Relaxed structures: Mn2Rh3Sb

In Mn2Rh3Sb, every Sb atom was replaced by P, As or Bi. Each began in the structure of Mn2Rh3Sb, and the atoms and the lattice relaxed within its symmetry.

Mn2Rh3Sb (P-3m1), spin-polarized, relaxed in AM05 (Quantum ESPRESSO):
{"group": "P-3m1", "cell": {"a": 4.337, "c": 5.353}, "sites": [["Mn", "2d", "1/3", "2/3", 0.1571], ["Rh", "1a", 0, 0, 0], ["Rh", "2d", "1/3", "2/3", 0.6717], ["Sb", "1b", 0, 0, 0.5]]}

Mn2Rh3Sb (P-3m1), spin-polarized, relaxed in r2SCAN (GPAW):
{"group": "P-3m1", "cell": {"a": 4.403, "c": 5.426}, "sites": [["Mn", "2d", "1/3", "2/3", 0.1556], ["Rh", "1a", 0, 0, 0], ["Rh", "2d", "1/3", "2/3", 0.6671], ["Sb", "1b", 0, 0, 0.5]]}

Mn2Rh3Sb (P-3m1), spin-polarized, relaxed in TM (VASP):
{"group": "P-3m1", "cell": {"a": 4.36, "c": 5.364}, "sites": [["Mn", "2d", "1/3", "2/3", 0.1604], ["Rh", "1a", 0, 0, 0], ["Rh", "2d", "1/3", "2/3", 0.6698], ["Sb", "1b", 0, 0, 0.5]]}

Mn2Rh3Sb (P-3m1), spin-polarized, relaxed in vdW-DF-C09 (SIESTA):
{"group": "P-3m1", "cell": {"a": 4.356, "c": 5.394}, "sites": [["Mn", "2d", "1/3", "2/3", 0.1573], ["Rh", "1a", 0, 0, 0], ["Rh", "2d", "1/3", "2/3", 0.6774], ["Sb", "1b", 0, 0, 0.5]]}

Mn2Rh3P (P-3m1), spin-polarized, unstable to distortion according to a learned potential, relaxed in r2SCAN (GPAW):
{"group": "P-3m1", "cell": {"a": 4.251, "c": 5.252}, "sites": [["Mn", "2d", "1/3", "2/3", 0.1578], ["P", "1b", 0, 0, 0.5], ["Rh", "1a", 0, 0, 0], ["Rh", "2d", "1/3", "2/3", 0.6529]]}

Mn2Rh3P (P-3m1), spin-polarized, unstable to distortion according to a learned potential, relaxed in TM (VASP):
{"group": "P-3m1", "cell": {"a": 4.205, "c": 5.189}, "sites": [["Mn", "2d", "1/3", "2/3", 0.1549], ["P", "1b", 0, 0, 0.5], ["Rh", "1a", 0, 0, 0], ["Rh", "2d", "1/3", "2/3", 0.6519]]}

Mn2Rh3P (P-3m1), spin-polarized, unstable to distortion according to a learned potential, relaxed in vdW-DF-C09 (SIESTA):
{"group": "P-3m1", "cell": {"a": 4.2, "c": 5.194}, "sites": [["Mn", "2d", "1/3", "2/3", 0.1565], ["P", "1b", 0, 0, 0.5], ["Rh", "1a", 0, 0, 0], ["Rh", "2d", "1/3", "2/3", 0.6516]]}

Mn2Rh3As (P-3m1), spin-polarized, relaxed in r2SCAN (GPAW):
{"group": "P-3m1", "cell": {"a": 4.312, "c": 5.312}, "sites": [["As", "1b", 0, 0, 0.5], ["Mn", "2d", "1/3", "2/3", 0.1573], ["Rh", "1a", 0, 0, 0], ["Rh", "2d", "1/3", "2/3", 0.6593]]}

Mn2Rh3As (P-3m1), spin-polarized, relaxed in TM (VASP):
{"group": "P-3m1", "cell": {"a": 4.262, "c": 5.256}, "sites": [["As", "1b", 0, 0, 0.5], ["Mn", "2d", "1/3", "2/3", 0.1583], ["Rh", "1a", 0, 0, 0], ["Rh", "2d", "1/3", "2/3", 0.6596]]}

Mn2Rh3As (P-3m1), spin-polarized, relaxed in vdW-DF-C09 (SIESTA):
{"group": "P-3m1", "cell": {"a": 4.272, "c": 5.253}, "sites": [["As", "1b", 0, 0, 0.5], ["Mn", "2d", "1/3", "2/3", 0.1572], ["Rh", "1a", 0, 0, 0], ["Rh", "2d", "1/3", "2/3", 0.6622]]}

Mn2Rh3Bi (P-3m1), spin-polarized, relaxed in AM05 (Quantum ESPRESSO):
{"group": "P-3m1", "cell": {"a": 4.371, "c": 5.495}, "sites": [["Bi", "1b", 0, 0, 0.5], ["Mn", "2d", "1/3", "2/3", 0.1555], ["Rh", "1a", 0, 0, 0], ["Rh", "2d", "1/3", "2/3", 0.6878]]}

Mn2Rh3Bi (P-3m1), spin-polarized, relaxed in r2SCAN (GPAW):
{"group": "P-3m1", "cell": {"a": 4.451, "c": 5.556}, "sites": [["Bi", "1b", 0, 0, 0.5], ["Mn", "2d", "1/3", "2/3", 0.1526], ["Rh", "1a", 0, 0, 0], ["Rh", "2d", "1/3", "2/3", 0.679]]}

Mn2Rh3Bi (P-3m1), spin-polarized, relaxed in TM (VASP):
{"group": "P-3m1", "cell": {"a": 4.409, "c": 5.503}, "sites": [["Bi", "1b", 0, 0, 0.5], ["Mn", "2d", "1/3", "2/3", 0.1528], ["Rh", "1a", 0, 0, 0], ["Rh", "2d", "1/3", "2/3", 0.6807]]}

Mn2Rh3Bi (P-3m1), spin-polarized, relaxed in vdW-DF-C09 (SIESTA):
{"group": "P-3m1", "cell": {"a": 4.381, "c": 5.561}, "sites": [["Bi", "1b", 0, 0, 0.5], ["Mn", "2d", "1/3", "2/3", 0.1555], ["Rh", "1a", 0, 0, 0], ["Rh", "2d", "1/3", "2/3", 0.6957]]}

Mn2Rh3As (P-3m1), held on the lattice of Mn2Rh3Sb, spin-polarized, relaxed in PBEsol (VASP):
{"group": "P-3m1", "cell": {"a": 4.341, "c": 5.359}, "sites": [["As", "1b", 0, 0, 0.5], ["Mn", "2d", "1/3", "2/3", 0.156], ["Rh", "1a", 0, 0, 0], ["Rh", "2d", "1/3", "2/3", 0.6589]]}

Mn2Rh3As (P-3m1), held on the lattice of Mn2Rh3Sb, spin-polarized, relaxed in r2SCAN (GPAW):
{"group": "P-3m1", "cell": {"a": 4.403, "c": 5.426}, "sites": [["As", "1b", 0, 0, 0.5], ["Mn", "2d", "1/3", "2/3", 0.1557], ["Rh", "1a", 0, 0, 0], ["Rh", "2d", "1/3", "2/3", 0.6584]]}

Mn2Rh3As (P-3m1), held on the lattice of Mn2Rh3Sb, spin-polarized, relaxed in TM (VASP):
{"group": "P-3m1", "cell": {"a": 4.365, "c": 5.367}, "sites": [["As", "1b", 0, 0, 0.5], ["Mn", "2d", "1/3", "2/3", 0.1559], ["Rh", "1a", 0, 0, 0], ["Rh", "2d", "1/3", "2/3", 0.6587]]}

Mn2Rh3As (P-3m1), held on the lattice of Mn2Rh3Sb, spin-polarized, relaxed in vdW-DF-C09 (SIESTA):
{"group": "P-3m1", "cell": {"a": 4.356, "c": 5.393}, "sites": [["As", "1b", 0, 0, 0.5], ["Mn", "2d", "1/3", "2/3", 0.1557], ["Rh", "1a", 0, 0, 0], ["Rh", "2d", "1/3", "2/3", 0.6615]]}
